Relaxed structures from a DFT study of the intrinsic stacking fault on (111) in a random zinc-blende CdTe0.667Se0.333 alloy

They can include metastable forms and reference structures, such as a clean host or a free molecule. Learned potentials proposed many of the starting structures, and made any amorphous part.

The alloy (Cd72Se24Te48), relaxed in r2SCAN:
144
Lattice="13.6036 -7.854 0 0 15.7081 0 -2.2673 1.309 22.2262" pbc="T T T"
Cd 6.693 -1.406 0.373
Cd 6.722 6.581 0.372
Cd 11.418 6.654 0.441
Cd 4.642 10.421 0.408
Cd 0.012 10.525 0.449
Cd 8.949 -5.142 0.471
Cd 11.337 -1.328 0.5
Cd 9.101 2.616 0.461
Cd 2.25 -1.188 0.551
Cd -0.041 2.537 0.585
Cd 4.536 2.452 0.588
Cd 2.392 6.57 0.572
Te 6.722 -1.31 3.22
Se 2.263 -1.194 3.247
Te 6.729 6.503 3.206
Te 4.507 10.497 3.245
Te 9.107 -5.23 3.294
Te 11.425 -1.4 3.311
Se 0.061 2.632 3.278
Se 4.435 2.578 3.273
Te 9.043 2.571 3.276
Se 2.313 6.471 3.253
Te 11.391 6.588 3.259
Te 0.051 10.511 3.276
Cd 0.101 0.104 4.137
Cd 6.649 3.824 4.107
Cd 2.267 3.922 4.124
Cd 0.166 7.815 4.106
Cd 9.087 -0.101 4.195
Cd 4.436 0.064 4.186
Cd 11.32 3.931 4.225
Cd 4.429 7.827 4.165
Cd 9.021 7.81 4.207
Cd 2.281 12.001 4.186
Cd 11.475 -4.056 4.307
Cd 6.809 11.77 4.276
Se 2.238 3.894 6.831
Se 4.48 0.013 6.867
Te 6.726 3.881 6.935
Te 0.069 7.817 6.926
Se 2.3 11.895 6.881
Se 11.391 -3.975 6.994
Te 9.063 -0.103 7.016
Te 0.041 0.065 6.96
Te 11.359 3.937 7.041
Te 4.495 7.881 6.984
Te 9.073 7.862 7.037
Te 6.804 -3.89 7.088
Cd 4.433 -2.491 7.818
Cd 6.677 1.196 7.812
Cd 2.388 1.391 7.785
Cd 0.038 5.108 7.777
Cd 4.363 5.178 7.805
Cd 2.254 9.384 7.816
Cd 11.366 1.256 7.905
Cd 0.135 13.092 7.87
Cd 11.353 -6.458 7.98
Cd 9.236 -2.74 8.024
Cd 9.012 5.203 7.999
Cd 6.784 9.16 8.043
Te 4.566 -2.608 10.643
Te 2.265 1.302 10.621
Te 6.823 1.277 10.631
Te -0.092 5.196 10.603
Te 4.579 5.257 10.627
Te 2.292 9.229 10.642
Se 9.129 -2.737 10.717
Te 11.329 1.289 10.737
Se 9.05 5.3 10.666
Se 6.906 9.164 10.719
Se 11.227 9.19 10.655
Te -0.017 13.129 10.7
Cd 6.965 -1.402 11.54
Cd -0.13 2.518 11.489
Cd 9.052 2.771 11.527
Cd 2.228 6.534 11.499
Cd 11.225 6.643 11.47
Cd 4.698 10.411 11.535
Cd 4.546 2.619 11.63
Cd 6.895 6.62 11.553
Cd 11.212 -1.374 11.698
Cd 2.294 -1.309 11.73
Cd 0.005 10.493 11.728
Cd 9.068 10.455 11.659
Te -0.077 2.601 14.306
Te 2.184 6.569 14.323
Te 11.335 6.591 14.311
Se 9.067 -5.21 14.357
Te 6.845 -1.357 14.376
Se 11.3 -1.323 14.378
Te 4.541 2.575 14.438
Te 9.094 2.605 14.358
Te 6.861 6.6 14.395
Se 0.008 10.47 14.39
Te 4.557 10.511 14.355
Se 2.244 14.35 14.4
Cd 11.229 -3.877 15.218
Cd 11.435 3.916 15.208
Cd -0.139 7.907 15.206
Cd 2.188 11.791 15.235
Cd 4.445 -0.132 15.289
Cd 0.088 -0.042 15.275
Cd 9.154 -0.045 15.34
Cd 2.209 3.916 15.277
Cd 4.49 7.858 15.287
Cd 6.834 3.948 15.395
Cd 9.131 8.018 15.385
Cd 6.903 11.717 15.373
Se 6.845 -3.913 18.049
Te 11.246 -3.936 18.048
Se 9.05 0.005 18.02
Te 11.283 3.928 18.027
Te -0.052 7.848 18.043
Te -0.036 0.027 18.107
Te 4.569 -0.028 18.118
Te 2.274 3.883 18.101
Se 6.853 3.94 18.059
Te 4.584 7.851 18.105
Se 9.077 7.932 18.064
Te 2.307 11.754 18.073
Cd 8.981 5.366 18.841
Cd 8.962 -2.519 18.91
Cd 6.92 1.383 18.869
Cd 6.914 9.263 18.901
Cd 11.208 1.257 18.977
Cd 4.647 5.15 18.951
Cd -0.038 5.206 19.04
Cd 4.664 13.003 19.042
Cd -0.009 13.072 19.008
Cd 2.245 9.118 19.113
Cd 11.234 9.142 19.128
Cd 2.267 1.269 19.184
Te 9.05 -2.651 21.739
Te 6.769 1.27 21.707
Te 9.073 5.315 21.681
Te 6.792 9.224 21.725
Se 4.511 13.069 21.73
Se -2.228 1.342 21.825
Te 4.485 5.186 21.779
Te -2.216 9.154 21.8
Se 2.254 9.182 21.796
Te 0.071 13.164 21.818
Se 2.233 1.265 21.861
Te 0.007 5.191 21.875

The alloy (Cd72Se24Te48), relaxed in r2SCAN:
144
Lattice="13.6036 -7.854 0 0 15.7081 0 0 -2.618 22.2258" pbc="T T T"
Cd 13.571 -5.355 0.401
Cd 13.592 2.646 0.434
Cd 2.401 6.599 0.434
Cd 6.727 6.607 0.413
Cd 8.937 -5.144 0.473
Cd 6.686 -1.402 0.519
Cd 11.33 -1.314 0.483
Cd 9.093 2.633 0.455
Cd 11.443 6.654 0.47
Cd 2.243 -1.186 0.569
Cd 4.552 2.459 0.569
Cd 4.645 10.421 0.553
Se 6.675 -1.34 3.224
Te 0.074 2.506 3.238
Se 4.557 10.548 3.248
Te 8.983 -5.2 3.293
Te 11.295 -1.353 3.292
Se 2.326 -1.257 3.266
Se 4.558 2.51 3.251
Te 9.016 2.569 3.267
Te 11.412 6.547 3.295
Te 2.343 6.584 3.262
Te 6.742 6.59 3.252
Te 0.036 10.502 3.258
Cd 2.375 11.89 4.046
Cd 8.887 -0.124 4.117
Cd 2.407 3.872 4.067
Cd 6.674 3.899 4.12
Cd 11.386 -4.024 4.202
Cd 6.679 -3.835 4.204
Cd 4.532 -0.013 4.161
Cd 13.597 -0.009 4.209
Cd 11.307 3.889 4.249
Cd 9.084 7.836 4.227
Cd 0.148 -0.108 4.339
Cd 4.541 8.069 4.259
Se 6.74 -3.907 6.881
Te 8.986 -0.056 6.943
Se 4.507 -0.037 6.856
Te 2.326 3.887 6.896
Se 4.561 7.965 6.93
Te 2.309 11.851 6.897
Te 11.344 -4.032 7.021
Se 0.06 -0.043 7.013
Te 6.758 3.953 6.954
Te 0.028 7.857 7.029
Te 11.343 3.938 7.068
Te 9.077 7.884 7.055
Cd 8.951 -2.741 7.816
Cd 4.637 -2.546 7.797
Cd 2.309 1.193 7.787
Cd 6.632 1.261 7.808
Cd 4.514 5.434 7.815
Cd 6.717 9.288 7.81
Cd 0.039 5.184 7.917
Cd 2.387 9.19 7.865
Cd 11.494 -6.671 8.025
Cd 11.282 1.265 7.988
Cd 9.036 5.236 8.037
Cd 0.038 13.172 7.977
Te 9.097 -2.654 10.635
Te 4.525 -2.623 10.628
Te 2.176 1.273 10.612
Te 6.844 1.331 10.628
Te 4.556 5.297 10.641
Te 6.837 9.172 10.638
Se 11.394 -6.663 10.718
Te 13.599 -2.634 10.745
Se 11.319 1.373 10.659
Se 9.167 5.237 10.713
Se 13.496 5.267 10.654
Te 2.247 9.212 10.695
Cd 9.231 -5.332 11.547
Cd 2.133 -1.405 11.502
Cd 11.321 -1.15 11.531
Cd 4.496 2.606 11.511
Cd 9.164 2.691 11.546
Cd 13.489 2.721 11.47
Cd 6.961 6.485 11.532
Cd 6.816 -1.311 11.621
Cd 13.478 -5.299 11.7
Cd 11.33 6.528 11.653
Cd 2.277 6.575 11.723
Cd 4.564 10.47 11.724
Te 2.189 -1.331 14.318
Te 4.456 2.632 14.332
Te 0.003 10.524 14.31
Te 9.111 -5.294 14.381
Se 13.568 -5.248 14.379
Te 6.818 -1.364 14.431
Te 11.37 -1.316 14.363
Te 9.126 2.661 14.387
Se 2.283 6.548 14.387
Te 6.821 6.579 14.353
Se 11.326 6.572 14.353
Se 4.518 10.42 14.395
Cd 13.49 -7.804 15.214
Cd 2.134 3.983 15.2
Cd 0.109 7.852 15.21
Cd 4.46 7.867 15.24
Cd 6.715 -4.066 15.297
Cd 11.416 -3.97 15.329
Cd 4.488 -0.026 15.274
Cd 6.762 3.928 15.284
Cd 2.365 11.73 15.281
Cd 9.104 0.013 15.404
Cd 11.389 4.089 15.368
Cd 9.16 7.783 15.388
Te 13.506 -7.861 18.042
Se 11.293 -3.915 18.008
Te 13.564 0.022 18.029
Te 2.228 3.938 18.036
Se 11.329 3.999 18.044
Te 6.834 -3.965 18.129
Te 4.563 -0.065 18.097
Se 9.119 0.009 18.07
Te 6.859 3.932 18.102
Te 4.58 7.848 18.08
Se 9.087 7.87 18.066
Te 2.257 11.79 18.115
Cd 11.248 1.439 18.838
Cd 11.213 -6.44 18.892
Cd 13.459 -2.664 18.922
Cd 9.167 -2.545 18.897
Cd 9.185 5.34 18.918
Cd 6.916 1.236 18.954
Cd 2.248 1.278 18.983
Cd 4.532 5.217 19.105
Cd 13.505 5.189 19.064
Cd 2.271 9.138 19.065
Cd 6.919 9.085 19.107
Cd 4.548 -2.669 19.221
Te 11.293 -6.566 21.716
Te 8.996 -2.657 21.742
Te 11.336 1.395 21.678
Te 0.026 5.225 21.738
Te 9.08 5.291 21.744
Te 2.302 1.266 21.812
Te 6.754 1.296 21.78
Se 4.559 5.303 21.789
Se 6.749 9.163 21.803
Se 0.05 13.067 21.755
Se 4.512 -2.677 21.901
Te 2.35 9.214 21.882

The alloy (Cd72Se24Te48), relaxed in r2SCAN:
144
Lattice="13.6036 -7.854 0 0 15.7081 0 2.2673 1.309 22.2267" pbc="T T T"
Cd 13.57 -5.339 0.416
Cd 2.235 -1.197 0.38
Cd 13.607 2.636 0.426
Cd 2.4 6.549 0.433
Cd 11.426 6.65 0.424
Cd 4.655 10.422 0.392
Cd 6.706 -1.384 0.517
Cd 11.326 -1.305 0.518
Cd 6.736 6.579 0.541
Cd 8.933 10.589 0.47
Cd 4.542 2.471 0.604
Cd 9.079 2.626 0.647
Se 6.786 -1.237 3.223
Se 6.809 6.473 3.232
Te 11.286 6.52 3.24
Te 4.61 10.496 3.229
Te 2.29 14.453 3.213
Te 13.65 -5.264 3.258
Te 11.269 -1.287 3.328
Se 4.609 2.617 3.291
Se 8.972 2.609 3.318
Te 13.56 2.578 3.251
Te 2.375 6.456 3.262
Te 8.996 10.531 3.291
Cd 4.624 0.074 4.105
Cd 11.198 3.84 4.144
Cd 6.789 3.94 4.143
Cd 4.689 7.821 4.131
Cd 8.937 7.828 4.116
Cd 2.26 11.783 4.149
Cd 13.671 -0.079 4.201
Cd 8.931 0.07 4.176
Cd 11.359 -3.961 4.251
Cd 2.404 3.798 4.271
Cd 13.571 7.814 4.27
Cd 6.777 12.003 4.258
Se 6.768 3.899 6.845
Se 9.001 0.013 6.863
Te 4.571 0.06 6.937
Te 4.599 7.821 6.942
Se 6.821 11.896 6.93
Te 13.616 -0.099 7.021
Se 2.319 3.883 6.966
Te 11.265 3.882 6.963
Te 9.028 7.879 6.951
Te 2.298 11.792 6.983
Te 11.346 -3.9 7.073
Te 13.615 7.862 7.081
Cd 8.98 -2.492 7.811
Cd 11.212 1.182 7.797
Cd 6.909 1.389 7.785
Cd 4.56 5.107 7.777
Cd 8.894 5.188 7.806
Cd 6.797 9.37 7.827
Cd 2.3 9.134 7.915
Cd 4.645 13.101 7.883
Cd 13.771 -2.742 8.016
Cd 2.3 1.41 7.979
Cd 13.57 5.188 7.999
Cd 11.304 9.158 8.043
Te 9.103 -2.614 10.639
Te 6.794 1.301 10.62
Te 11.358 1.267 10.62
Te 4.436 5.197 10.604
Te 9.107 5.257 10.627
Se 13.664 -2.739 10.711
Se 2.162 1.343 10.656
Se 13.59 5.297 10.667
Te 2.259 9.154 10.743
Te 6.826 9.225 10.652
Se 11.435 9.159 10.718
Te 4.509 13.135 10.709
Cd 11.5 -1.408 11.54
Cd 4.406 2.522 11.502
Cd 13.577 2.77 11.53
Cd 6.757 6.53 11.505
Cd 11.43 6.612 11.545
Cd 9.233 10.408 11.54
Cd 2.151 14.508 11.48
Cd 9.084 2.613 11.614
Cd 13.598 -5.254 11.653
Cd 6.833 -1.312 11.725
Cd 2.139 6.487 11.693
Cd 4.542 10.498 11.733
Te 4.467 2.607 14.317
Te 6.721 6.565 14.327
Te 2.271 14.46 14.32
Se 13.598 -5.217 14.353
Se 6.792 -1.361 14.397
Te 11.385 -1.371 14.376
Te 9.09 2.567 14.424
Te 13.624 2.609 14.36
Se 2.23 6.544 14.374
Te 11.394 6.585 14.387
Se 4.545 10.48 14.395
Te 9.097 10.502 14.359
Cd 2.155 3.985 15.195
Cd 4.4 7.915 15.203
Cd 2.36 11.78 15.199
Cd 6.734 11.79 15.237
Cd 8.993 -0.135 15.288
Cd 4.641 -0.041 15.275
Cd 13.681 -0.041 15.338
Cd 6.768 3.911 15.276
Cd 9.03 7.848 15.286
Cd 11.439 -4.001 15.389
Cd 11.366 3.943 15.416
Cd 13.65 8.01 15.385
Se 13.556 0.018 18.019
Te 2.163 3.93 18.021
Te 4.499 7.864 18.038
Te 2.193 11.789 18.018
Se 11.369 -3.92 18.066
Te 4.531 0.021 18.106
Te 9.122 -0.023 18.118
Te 6.852 3.878 18.1
Se 11.377 3.939 18.082
Te 9.131 7.838 18.107
Se 13.576 7.913 18.064
Te 6.861 11.748 18.076
Cd 13.482 -2.505 18.9
Cd 11.443 1.399 18.931
Cd 13.498 5.354 18.885
Cd 2.128 9.108 18.937
Cd 11.433 9.263 18.944
Cd 2.155 1.272 19.027
Cd 4.516 5.195 18.958
Cd 9.196 5.162 19.022
Cd 4.525 13.048 18.974
Cd 9.2 -2.685 19.065
Cd 6.814 9.113 19.124
Cd 6.836 1.271 19.202
Te 13.562 -2.621 21.724
Se 2.278 1.314 21.713
Te 13.57 5.285 21.731
Se 9.038 -2.583 21.754
Te 11.28 1.314 21.782
Te 4.571 5.161 21.785
Te 2.303 9.131 21.753
Se 6.846 9.173 21.808
Te 11.307 9.227 21.774
Te 4.598 13.115 21.78
Se 6.807 1.272 21.879
Te 9.046 5.212 21.857

The alloy (Cd72Se24Te48), relaxed in r2SCAN:
144
Lattice="13.6036 -7.854 0 0 15.7081 0 0 -2.618 22.2263" pbc="T T T"
Cd 11.481 -6.612 0.419
Cd 8.935 -2.699 0.425
Cd 13.553 -2.628 0.434
Cd 11.3 1.355 0.427
Cd 9.065 5.275 0.439
Cd 2.375 9.104 0.433
Cd 6.712 9.232 0.426
Cd 0.024 13.224 0.428
Cd 4.674 -2.584 0.547
Cd 4.524 5.362 0.549
Cd 2.281 1.166 0.565
Cd 6.675 1.258 0.576
Te 11.431 -6.57 3.248
Se 4.582 -2.543 3.245
Te 11.283 1.349 3.246
Te 0.034 5.211 3.249
Se 4.532 5.206 3.234
Te 8.974 -2.595 3.25
Se 2.334 1.25 3.266
Se 6.67 1.305 3.26
Te 9.026 5.221 3.255
Te 2.327 9.134 3.263
Te 6.749 9.16 3.268
Te 0.068 13.173 3.259
Cd 2.379 3.824 4.027
Cd 8.901 0.105 4.117
Cd 6.688 3.86 4.08
Cd 2.415 11.842 4.094
Cd 6.666 -3.887 4.247
Cd 11.301 -3.916 4.182
Cd 4.521 -0.022 4.174
Cd 13.58 0.014 4.198
Cd 11.371 3.99 4.232
Cd 9.096 7.873 4.21
Cd 0.152 0.085 4.334
Cd 4.539 7.681 4.266
Se 6.734 -3.931 6.918
Se 4.503 -0.046 6.872
Te 9.002 -0.015 6.944
Te 2.312 3.874 6.868
Te 6.77 3.938 6.924
Se 4.563 7.868 6.935
Te 2.313 11.827 6.938
Te 11.316 -4.004 7.006
Se 0.054 -0.001 7.011
Te 0.018 7.864 7.021
Te 9.083 7.893 7.042
Te 11.364 3.965 7.056
Cd 8.934 -2.71 7.808
Cd 4.635 -2.553 7.815
Cd 2.313 1.199 7.8
Cd 6.63 1.26 7.813
Cd 6.7 9.245 7.798
Cd 0.029 5.186 7.895
Cd 4.513 5.357 7.85
Cd 2.405 9.144 7.851
Cd 11.485 -6.64 8.022
Cd 11.294 1.298 7.999
Cd 9.039 5.24 8.014
Cd 0.05 13.205 7.966
Te 4.527 -2.628 10.646
Te 9.09 -2.641 10.629
Te 2.176 1.272 10.623
Te 6.845 1.33 10.634
Se 13.503 5.277 10.646
Te 6.83 9.158 10.63
Se 11.388 -6.654 10.712
Te 13.595 -2.636 10.726
Se 11.328 1.383 10.664
Se 9.17 5.238 10.693
Te 4.557 5.268 10.666
Te 2.253 9.196 10.685
Cd 9.218 -5.325 11.529
Cd 2.137 -1.405 11.513
Cd 11.321 -1.148 11.521
Cd 4.498 2.583 11.543
Cd 9.166 2.697 11.54
Cd 13.506 2.728 11.458
Cd 6.965 6.475 11.528
Cd 6.814 -1.307 11.636
Cd 11.332 6.531 11.637
Cd 13.473 -5.295 11.696
Cd 2.272 6.564 11.721
Cd 4.563 10.458 11.727
Te 2.195 -1.327 14.329
Te 6.824 6.573 14.348
Se 11.332 6.578 14.339
Te 0.012 10.53 14.3
Te 9.107 -5.289 14.366
Se 13.562 -5.24 14.376
Te 6.816 -1.357 14.445
Te 11.366 -1.31 14.353
Te 4.456 2.625 14.359
Te 9.133 2.669 14.382
Se 2.279 6.54 14.384
Se 4.519 10.412 14.398
Cd 13.492 -7.797 15.207
Cd 2.129 3.979 15.209
Cd 0.108 7.856 15.194
Cd 4.46 7.855 15.236
Cd 6.714 -4.066 15.294
Cd 11.407 -3.963 15.324
Cd 4.488 -0.029 15.312
Cd 6.768 3.925 15.29
Cd 2.371 11.731 15.284
Cd 9.105 0.023 15.402
Cd 11.399 4.096 15.358
Cd 9.164 7.786 15.368
Te 13.506 -7.852 18.036
Se 11.281 -3.907 18.004
Te 13.564 0.02 18.012
Te 2.216 3.919 18.046
Se 11.343 4.007 18.037
Se 9.093 7.865 18.046
Te 6.835 -3.969 18.125
Te 4.561 -0.067 18.135
Se 9.119 0.023 18.068
Te 6.867 3.917 18.107
Te 4.584 7.807 18.075
Te 2.265 11.787 18.118
Cd 11.255 1.447 18.826
Cd 11.209 -6.435 18.875
Cd 13.453 -2.662 18.911
Cd 9.157 -2.528 18.89
Cd 9.191 5.335 18.902
Cd 6.919 1.232 18.985
Cd 2.238 1.269 19.019
Cd 2.282 9.122 19.03
Cd 4.529 5.171 19.11
Cd 13.517 5.205 19.055
Cd 6.918 9.073 19.069
Cd 4.557 -2.681 19.233
Te 11.271 -6.567 21.695
Se 0.073 -2.596 21.743
Te 8.992 -2.623 21.732
Te 11.361 1.389 21.66
Te 0.004 5.255 21.723
Te 9.07 5.314 21.725
Te 2.288 1.243 21.849
Te 6.758 1.288 21.813
Se 4.565 5.235 21.79
Se 6.753 9.139 21.759
Te 2.347 9.193 21.84
Se 4.515 -2.67 21.91

The alloy (Cd72Se24Te48), relaxed in r2SCAN:
144
Lattice="13.6036 -7.854 0 0 15.7081 0 2.2673 1.309 22.2263" pbc="T T T"
Cd 13.631 5.36 0.389
Cd 2.365 9.102 0.396
Cd 11.471 9.11 0.388
Cd 6.713 9.241 0.387
Cd 8.936 -2.687 0.458
Cd 4.674 -2.59 0.523
Cd 13.568 -2.647 0.471
Cd 2.283 1.194 0.534
Cd 11.294 1.339 0.461
Cd 9.049 5.266 0.473
Cd 6.695 1.266 0.598
Cd 4.518 5.328 0.59
Se 2.35 1.304 3.23
Te 13.691 5.313 3.217
Te 2.313 9.142 3.221
Te 6.746 9.192 3.221
Te 11.425 9.171 3.215
Se 4.581 13.154 3.219
Te 13.671 -2.677 3.29
Te 8.986 -2.584 3.29
Se 6.711 1.311 3.283
Te 11.284 1.32 3.282
Se 4.519 5.133 3.283
Te 9 5.218 3.293
Cd 4.518 -0.015 4.079
Cd 4.54 7.663 4.133
Cd 2.423 11.835 4.096
Cd 11.314 -3.908 4.229
Cd 13.608 -0.009 4.198
Cd 8.905 0.094 4.217
Cd 2.368 3.809 4.224
Cd 6.687 3.84 4.192
Cd 11.391 3.995 4.182
Cd 9.089 7.907 4.156
Cd 13.776 7.957 4.211
Cd 6.66 11.834 4.26
Te 4.548 0.036 6.92
Se 9.003 0.017 6.898
Se 2.308 3.878 6.935
Se 6.754 3.871 6.889
Te 4.57 7.782 6.945
Te 2.317 11.79 6.944
Se 6.794 11.847 6.932
Te 13.597 -0.08 7.019
Te 11.311 3.916 6.996
Te 9.054 7.896 6.983
Te 13.643 7.901 7.034
Te 11.33 -3.886 7.055
Cd 8.95 -2.509 7.791
Cd 11.209 1.209 7.815
Cd 6.883 1.355 7.798
Cd 4.539 5.078 7.798
Cd 8.901 5.186 7.784
Cd 6.773 9.328 7.831
Cd 2.293 9.139 7.907
Cd 4.641 13.084 7.895
Cd 13.765 -2.736 7.986
Cd 2.31 1.42 7.991
Cd 13.623 5.234 7.987
Cd 11.336 9.177 8.044
Te 9.094 -2.621 10.623
Te 6.786 1.288 10.633
Te 11.355 1.28 10.635
Te 4.429 5.189 10.621
Te 9.108 5.255 10.615
Se 13.658 -2.732 10.687
Se 2.168 1.351 10.662
Se 13.607 5.315 10.655
Te 2.252 9.159 10.735
Te 6.819 9.207 10.655
Se 11.448 9.165 10.715
Te 4.511 13.129 10.715
Cd 11.49 -1.408 11.52
Cd 4.409 2.519 11.524
Cd 13.579 2.788 11.523
Cd 6.758 6.515 11.515
Cd 11.432 6.612 11.53
Cd 9.23 10.402 11.522
Cd 2.163 14.516 11.486
Cd 9.071 2.618 11.62
Cd 13.604 -5.239 11.65
Cd 6.835 -1.323 11.735
Cd 2.128 6.49 11.685
Cd 4.539 10.489 11.732
Se 13.598 -5.205 14.348
Te 4.461 2.6 14.337
Te 6.717 6.55 14.337
Te 9.093 10.498 14.344
Te 2.278 14.455 14.322
Se 6.787 -1.373 14.404
Te 11.374 -1.369 14.359
Te 9.079 2.569 14.432
Te 13.626 2.618 14.355
Se 2.221 6.542 14.367
Te 11.397 6.591 14.375
Se 4.543 10.469 14.394
Cd 2.153 3.988 15.208
Cd 4.394 7.904 15.201
Cd 2.367 11.776 15.206
Cd 6.731 11.775 15.241
Cd 8.985 -0.136 15.287
Cd 4.643 -0.049 15.29
Cd 13.671 -0.037 15.318
Cd 6.757 3.901 15.305
Cd 9.029 7.846 15.276
Cd 11.429 -3.997 15.374
Cd 11.364 3.948 15.405
Cd 13.658 8.018 15.364
Se 13.546 0.024 17.998
Te 2.166 3.934 18.036
Te 4.482 7.859 18.038
Se 13.611 7.928 18.043
Te 2.22 11.798 18.024
Se 11.367 -3.918 18.051
Te 4.541 0.015 18.121
Te 9.103 -0.033 18.119
Te 6.831 3.864 18.129
Se 11.382 3.951 18.072
Te 9.132 7.844 18.096
Te 6.862 11.724 18.079
Cd 13.516 5.371 18.845
Cd 13.477 -2.498 18.882
Cd 11.425 1.401 18.892
Cd 2.112 9.113 18.923
Cd 11.457 9.256 18.899
Cd 2.182 1.28 19.05
Cd 4.506 5.207 18.993
Cd 9.184 5.165 18.987
Cd 4.556 13.05 19.001
Cd 9.193 -2.698 19.059
Cd 6.799 9.087 19.125
Cd 6.832 1.255 19.244
Se 9.035 -2.628 21.748
Te 13.538 -2.62 21.703
Se 2.339 1.335 21.737
Te 11.26 1.303 21.736
Te 13.612 5.302 21.681
Te 2.257 9.162 21.736
Te 11.335 9.223 21.72
Te 4.555 5.184 21.821
Te 9.02 5.214 21.817
Se 6.831 9.135 21.805
Te 4.62 13.117 21.808
Se 6.794 1.266 21.922

The alloy (Cd72Se24Te48), relaxed in r2SCAN:
144
Lattice="13.6036 -7.854 0 0 15.7081 0 -2.2673 1.309 22.2267" pbc="T T T"
Cd 11.464 -6.588 0.422
Cd 8.951 -2.707 0.423
Cd 11.297 1.35 0.422
Cd 9.062 5.272 0.436
Cd 2.371 9.121 0.424
Cd 6.717 9.231 0.367
Cd 0.035 13.21 0.425
Cd -0.052 5.206 0.511
Cd 4.663 -2.587 0.56
Cd 2.292 1.189 0.551
Cd 6.681 1.249 0.573
Cd 4.51 5.345 0.554
Se 2.367 1.298 3.248
Te 11.264 1.346 3.239
Se 4.509 5.167 3.242
Te 6.748 9.17 3.199
Te 11.393 -6.519 3.253
Se 4.566 -2.553 3.262
Te 8.999 -2.612 3.25
Se 6.69 1.283 3.256
Te 0.02 5.175 3.335
Te 9.013 5.23 3.252
Te 2.328 9.164 3.253
Te 0.082 13.152 3.255
Cd 8.906 0.068 4.14
Cd 6.687 3.841 4.067
Cd -0.021 7.88 4.147
Cd 4.524 -0.021 4.153
Cd 0.158 0.113 4.18
Cd 2.376 3.828 4.172
Cd 11.361 3.993 4.21
Cd 4.556 7.672 4.168
Cd 9.065 7.89 4.193
Cd 2.416 11.845 4.19
Cd 6.677 11.812 4.213
Cd 11.272 -3.909 4.344
Se 4.496 -0.011 6.846
Se 2.264 3.866 6.875
Te 6.748 3.878 6.907
Se 2.323 11.851 6.886
Te 6.786 -3.902 7.04
Se 11.346 -3.936 7.021
Te 9.041 -0.07 6.972
Te 0.046 0.07 6.998
Te 11.375 3.949 7.029
Te 0.027 7.83 6.961
Te 4.521 7.841 6.987
Te 9.086 7.888 7.026
Cd 4.439 -2.507 7.819
Cd 6.667 1.203 7.816
Cd 2.416 1.36 7.806
Cd 0.038 5.102 7.753
Cd 4.393 5.148 7.832
Cd 2.267 9.34 7.808
Cd 11.327 1.278 7.926
Cd 0.161 13.079 7.856
Cd 11.352 -6.43 7.986
Cd 9.18 -2.702 8.012
Cd 9.024 5.221 7.973
Cd 6.786 9.162 8.04
Te 4.565 -2.614 10.642
Te 2.275 1.292 10.64
Te 6.819 1.284 10.633
Te -0.093 5.191 10.59
Te 4.587 5.249 10.648
Se 9.057 5.311 10.645
Te 2.296 9.209 10.638
Se 9.113 -2.724 10.704
Se 6.909 9.169 10.712
Se 11.232 9.199 10.66
Te -0.009 13.12 10.689
Te 11.313 1.296 10.751
Cd 6.954 -1.395 11.543
Cd -0.12 2.52 11.496
Cd 9.041 2.791 11.53
Cd 2.225 6.518 11.507
Cd 6.905 6.624 11.547
Cd 11.236 6.645 11.457
Cd 4.696 10.405 11.529
Cd 9.069 10.467 11.647
Cd 11.211 -1.378 11.683
Cd 2.294 -1.32 11.738
Cd 4.548 2.615 11.654
Cd 0.012 10.485 11.716
Se 9.067 -5.204 14.346
Te -0.067 2.599 14.315
Te 2.187 6.551 14.331
Te 11.35 6.593 14.3
Te 4.56 10.498 14.349
Te 6.843 -1.362 14.376
Se 11.297 -1.32 14.366
Te 9.094 2.619 14.36
Te 6.869 6.595 14.388
Se 0.015 10.464 14.381
Se 2.249 14.337 14.407
Te 4.549 2.569 14.459
Cd 11.232 -3.875 15.204
Cd 11.446 3.919 15.202
Cd -0.137 7.901 15.197
Cd 2.194 11.776 15.236
Cd 4.446 -0.141 15.296
Cd 0.1 -0.046 15.283
Cd 9.15 -0.037 15.322
Cd 2.217 3.905 15.309
Cd 4.495 7.846 15.281
Cd 6.837 3.952 15.414
Cd 9.14 8.02 15.358
Cd 6.898 11.711 15.374
Se 6.825 -3.912 18.05
Te 11.237 -3.931 18.032
Se 9.018 0.026 18.002
Te 11.293 3.937 18.021
Te -0.056 7.851 18.036
Se 9.084 7.933 18.037
Te -0.009 0.017 18.117
Te 4.565 -0.036 18.125
Te 2.285 3.866 18.134
Se 6.848 3.954 18.078
Te 4.594 7.844 18.1
Te 2.321 11.73 18.074
Cd 8.989 5.375 18.829
Cd 8.947 -2.503 18.866
Cd 11.188 1.256 18.939
Cd 6.89 1.399 18.886
Cd 6.926 9.258 18.885
Cd -0.041 5.205 19.01
Cd 4.645 5.162 18.988
Cd 0.017 13.055 19.005
Cd 2.256 9.093 19.112
Cd 11.246 9.134 19.082
Cd 4.649 13.009 19.068
Cd 2.286 1.25 19.233
Te 9.02 -2.628 21.686
Te 6.726 1.296 21.727
Te 9.095 5.314 21.663
Te 6.811 9.233 21.705
Se -2.202 1.335 21.771
Te 11.342 1.303 21.754
Te 0.004 5.182 21.839
Te 4.486 5.211 21.817
Se 2.287 9.15 21.791
Te 0.086 13.124 21.814
Se 4.487 13.08 21.757
Se 2.249 1.253 21.911
